Relaxed crystal structures

CaGaSb2 (R-3m), relaxed in r2SCAN:
{"group": "R-3m", "cell": {"a": 4.033, "c": 23.383}, "sites": [["Ca", "3a", 0, 0, 0], ["Ga", "3b", 0, 0, 0.5], ["Sb", "6c", 0, 0, 0.2363]]}

CaGaSb2 (Pbam), relaxed in r2SCAN:
{"group": "Pbam", "cell": {"a": 12.879, "b": 8.027, "c": 4.543}, "sites": [["Ca", "4h", 0.2961, 0.1953, 0.5], ["Ga", "4g", 0.0075, 0.1811, 0], ["Sb", "4g", 0.1771, 0.9765, 0], ["Sb", "4h", 0.0565, 0.3487, 0.5]]}

CaGaSb2 (P21/c), relaxed in r2SCAN:
{"group": "P2_1/c", "cell": {"a": 7.601, "b": 7.843, "c": 7.654, "beta": 92.54}, "sites": [["Ca", "4e", 0.2842, 0.0505, 0.1505], ["Ga", "4e", 0.0871, 0.6842, 0.0439], ["Sb", "4e", 0.1063, 0.3988, 0.2556], ["Sb", "4e", 0.5702, 0.3259, 0.0364]]}

CaGaSb2 (C2/m), relaxed in r2SCAN:
{"group": "C2/m", "cell": {"a": 16.972, "b": 4.482, "c": 6.579, "beta": 114.27}, "sites": [["Ca", "4i", 0.6242, 0, 0.153], ["Ga", "4i", 0.1644, 0, 0.8547], ["Sb", "4i", 0.2893, 0, 0.2999], ["Sb", "4i", -0.0041, 0, 0.7746]]}

CaGaSb2 (Pmc21), relaxed in r2SCAN:
{"group": "Pmc2_1", "cell": {"a": 4.353, "b": 39.845, "c": 12.187}, "sites": [["Ca", "2a", 0, 0.2743, 0], ["Ca", "2a", 0, 0.2682, 0.3541], ["Ca", "2a", 0, 0.2636, 0.6832], ["Ca", "2a", 0, 0.181, 0.9252], ["Ca", "2a", 0, 0.1754, 0.4251], ["Ca", "2a", 0, 0.0888, 0.5182], ["Ca", "2a", 0, 0.0849, 0.8427], ["Ca", "2a", 0, 0.0938, 0.1913], ["Ca", "2a", 0, 0.0007, 0.6094], ["Ga", "2b", 0.5, 0.1905, 0.6936], ["Ga", "2b", 0.5, 0.1653, 0.1899], ["Ga", "2b", 0.5, 0.0142, 0.846], ["Ga", "2b", 0.5, 0.3396, 0.6893], ["Ga", "2b", 0.5, 0.4477, 0.161], ["Ga", "2b", 0.5, 0.4435, 0.6475], ["Ga", "2a", 0, 0.3854, 0.3918], ["Ga", "2a", 0, 0.3945, 0.9175], ["Ga", "2a", 0, 0.5007, 0.4049], ["Sb", "2b", 0.5, 0.2956, 0.1832], ["Sb", "2b", 0.5, 0.2995, 0.5138], ["Sb", "2b", 0.5, 0.235, 0.8588], ["Sb", "2b", 0.5, 0.2277, 0.5057], ["Sb", "2b", 0.5, 0.125, 0.9982], ["Sb", "2b", 0.5, 0.1211, 0.3589], ["Sb", "2b", 0.5, 0.0545, 0.0371], ["Sb", "2b", 0.5, 0.0554, 0.6729], ["Sb", "2b", 0.5, 0.3866, 0.5246], ["Sb", "2b", 0.5, 0.3924, 0.0454], ["Sb", "2b", 0.5, 0.4996, 0.5296], ["Sb", "2a", 0, 0.2054, 0.177], ["Sb", "2a", 0, 0.1509, 0.6834], ["Sb", "2a", 0, 0.0253, 0.3564], ["Sb", "2a", 0, 0.3467, 0.1929], ["Sb", "2a", 0, 0.3353, 0.815], ["Sb", "2a", 0, 0.4454, 0.2856], ["Sb", "2a", 0, 0.4449, 0.7749]]}

CaGaSb2 (P21/m), relaxed in r2SCAN:
{"group": "P2_1/m", "cell": {"a": 4.578, "b": 4.002, "c": 12.002, "beta": 100.73}, "sites": [["Ca", "2e", 0.8344, 0.25, 0.2232], ["Ga", "2e", 0.1949, 0.25, 0.4826], ["Sb", "2e", 0.3831, 0.75, 0.3295], ["Sb", "2e", 0.2251, 0.25, 0.0103]]}

CaGaSb2 (Cm), relaxed in r2SCAN:
{"group": "Cm", "cell": {"a": 89.352, "b": 4.419, "c": 12.012, "beta": 93.84}, "sites": [["Ca", "2a", 0.1208, 0, 0.06], ["Ca", "2a", 0.8812, 0, 0.4408], ["Ca", "2a", 0.1232, 0, 0.3936], ["Ca", "2a", 0.8787, 0, 0.7717], ["Ca", "2a", 0.1138, 0, 0.7173], ["Ca", "2a", 0.888, 0, 0.1048], ["Ca", "2a", 0.0806, 0, 0.9491], ["Ca", "2a", 0.9213, 0, 0.3695], ["Ca", "2a", 0.0797, 0, 0.4457], ["Ca", "2a", 0.9222, 0, 0.8674], ["Ca", "2a", 0.0405, 0, 0.5168], ["Ca", "2a", 0.9614, 0, 0.9774], ["Ca", "2a", 0.0382, 0, 0.8444], ["Ca", "2a", 0.9638, 0, 0.3072], ["Ca", "2a", 0.0429, 0, 0.192], ["Ca", "2a", 0.9591, 0, 0.6502], ["Ca", "2a", 0.0013, 0, 0.5893], ["Ca", "2a", 1.0006, 0, 0.0889], ["Ca", "2a", 0.1606, 0, 0.6763], ["Ca", "2a", 0.8412, 0, 0.0162], ["Ga", "2a", 0.5856, 0, 0.7124], ["Ga", "2a", 0.4164, 0, 0.1279], ["Ga", "2a", 0.5745, 0, 0.205], ["Ga", "2a", 0.4275, 0, 0.6317], ["Ga", "2a", 0.5072, 0, 0.831], ["Ga", "2a", 0.4947, 0, 0.3248], ["Ga", "2a", 0.6535, 0, 0.4235], ["Ga", "2a", 0.3483, 0, 0.7711], ["Ga", "2a", 0.714, 0, 0.3407], ["Ga", "2a", 0.7131, 0, 0.8423], ["Ga", "2a", 0.2881, 0, 0.6268], ["Ga", "2a", 0.2888, 0, 0.1307], ["Ga", "2a", 0.1916, 0, 0.5781], ["Ga", "2a", 0.8101, 0, 0.8866], ["Ga", "2a", 0.1916, 0, 0.1012], ["Ga", "2a", 0.8105, 0, 0.411], ["Ga", "2a", 0.2396, 0, 0.6088], ["Ga", "2a", 0.239, 0, 0.1048], ["Ga", "2a", 0.7623, 0, 0.8712], ["Ga", "2a", 0.7631, 0, 0.3655], ["Sb", "2a", 0.6352, 0, 0.2315], ["Sb", "2a", 0.3667, 0, 0.5978], ["Sb", "2a", 0.6356, 0, 0.6048], ["Sb", "2a", 0.3662, 0, 0.9703], ["Sb", "2a", 0.605, 0, 0.8935], ["Sb", "2a", 0.3969, 0, 0.2897], ["Sb", "2a", 0.6038, 0, 0.5259], ["Sb", "2a", 0.3981, 0, 0.9234], ["Sb", "2a", 0.5565, 0, 0.0022], ["Sb", "2a", 0.4455, 0, 0.4469], ["Sb", "2a", 0.5554, 0, 0.3687], ["Sb", "2a", 0.4465, 0, 0.8145], ["Sb", "2a", 0.525, 0, 0.0343], ["Sb", "2a", 0.477, 0, 0.5103], ["Sb", "2a", 0.5258, 0, 0.6655], ["Sb", "2a", 0.4761, 0, 0.1407], ["Sb", "2a", 0.6483, 0, 0.0176], ["Sb", "2a", 0.3537, 0, 0.3704], ["Sb", "2a", 0.6878, 0, 0.7084], ["Sb", "2a", 0.3139, 0, 1.0206], ["Sb", "2a", 0.6881, 0, 0.2207], ["Sb", "2a", 0.314, 0, 0.5341], ["Sb", "2a", 0.7381, 0, 0.7318], ["Sb", "2a", 0.7386, 0, 0.2283], ["Sb", "2a", 0.2637, 0, 0.9948], ["Sb", "2a", 0.2635, 0, 0.4904], ["Sb", "2a", 0.0922, 0, 0.2066], ["Sb", "2a", 0.9098, 0, 0.6157], ["Sb", "2a", 0.0684, 0, 0.6946], ["Sb", "2a", 0.9335, 0, 0.1273], ["Sb", "2a", 0.0122, 0, 0.3416], ["Sb", "2a", 0.9897, 0, 0.8304], ["Sb", "2a", 0.1701, 0, 0.4076], ["Sb", "2a", 0.8317, 0, 0.7383], ["Sb", "2a", 0.1671, 0, 0.9539], ["Sb", "2a", 0.835, 0, 0.2878], ["Sb", "2a", 0.2158, 0, 0.4666], ["Sb", "2a", 0.2142, 0, 0.9675], ["Sb", "2a", 0.7859, 0, 0.7506], ["Sb", "2a", 0.7879, 0, 0.255]]}

CaGaSb2 (Pmc21), relaxed in r2SCAN:
{"group": "Pmc2_1", "cell": {"a": 4.335, "b": 17.608, "c": 12.445}, "sites": [["Ca", "2a", 0, 0.2101, 0], ["Ca", "2a", 0, 0.2123, 0.3495], ["Ca", "2a", 0, 0.1879, 0.6926], ["Ca", "2a", 0, 0.0021, 0.9259], ["Ga", "2b", 0.5, 0.0289, 0.6924], ["Ga", "2b", 0.5, 0.3814, 0.2334], ["Ga", "2b", 0.5, 0.3792, 0.7079], ["Ga", "2a", 0, 0.523, 0.4656], ["Sb", "2b", 0.5, 0.2414, 0.1708], ["Sb", "2b", 0.5, 0.2851, 0.5274], ["Sb", "2b", 0.5, 0.1243, 0.8598], ["Sb", "2b", 0.5, 0.1229, 0.5117], ["Sb", "2b", 0.5, 0.5088, 0.5889], ["Sb", "2a", 0, 0.0618, 0.1776], ["Sb", "2a", 0, 0.397, 0.3553], ["Sb", "2a", 0, 0.3567, 0.8305]]}

Ca4Ga5Sb10 (Pmc21), no spin, relaxed in r2SCAN:
{"group": "Pmc2_1", "cell": {"a": 4.296, "b": 21.404, "c": 12.224}, "sites": [["Ca", "2a", 0, 0.1794, 0], ["Ca", "2a", 0, 0.1673, 0.3543], ["Ca", "2a", 0, 0.1598, 0.6839], ["Ca", "2a", 0, 0.0079, 0.9251], ["Ga", "2b", 0.5, 0.0209, 0.6936], ["Ga", "2b", 0.5, 0.3019, 0.6881], ["Ga", "2b", 0.5, 0.5082, 0.1534], ["Ga", "2a", 0, 0.3895, 0.3893], ["Ga", "2a", 0, 0.4039, 0.9206], ["Sb", "2b", 0.5, 0.2208, 0.1841], ["Sb", "2b", 0.5, 0.2261, 0.5145], ["Sb", "2b", 0.5, 0.1076, 0.8555], ["Sb", "2b", 0.5, 0.0921, 0.5077], ["Sb", "2b", 0.5, 0.3895, 0.5237], ["Sb", "2b", 0.5, 0.4015, 0.0488], ["Sb", "2a", 0, 0.0544, 0.1803], ["Sb", "2a", 0, 0.3161, 0.1951], ["Sb", "2a", 0, 0.2945, 0.8153], ["Sb", "2a", 0, 0.5019, 0.2819]]}

CaGaSb2 (C2/m), relaxed in r2SCAN:
{"group": "C2/m", "cell": {"a": 16.269, "b": 4.42, "c": 14.572, "beta": 115.17}, "sites": [["Ca", "4i", 0.1477, 0, 0.4021], ["Ca", "4i", 0.272, 0, 0.2139], ["Ga", "4i", 0.0601, 0, 0.5906], ["Ga", "4i", 0.4644, 0, 0.1365], ["Sb", "4i", 0.0456, 0, 0.1079], ["Sb", "4i", 0.2364, 0, 0.6407], ["Sb", "4i", 0.2974, 0, 0.978], ["Sb", "4i", 0.488, 0, 0.3289]]}
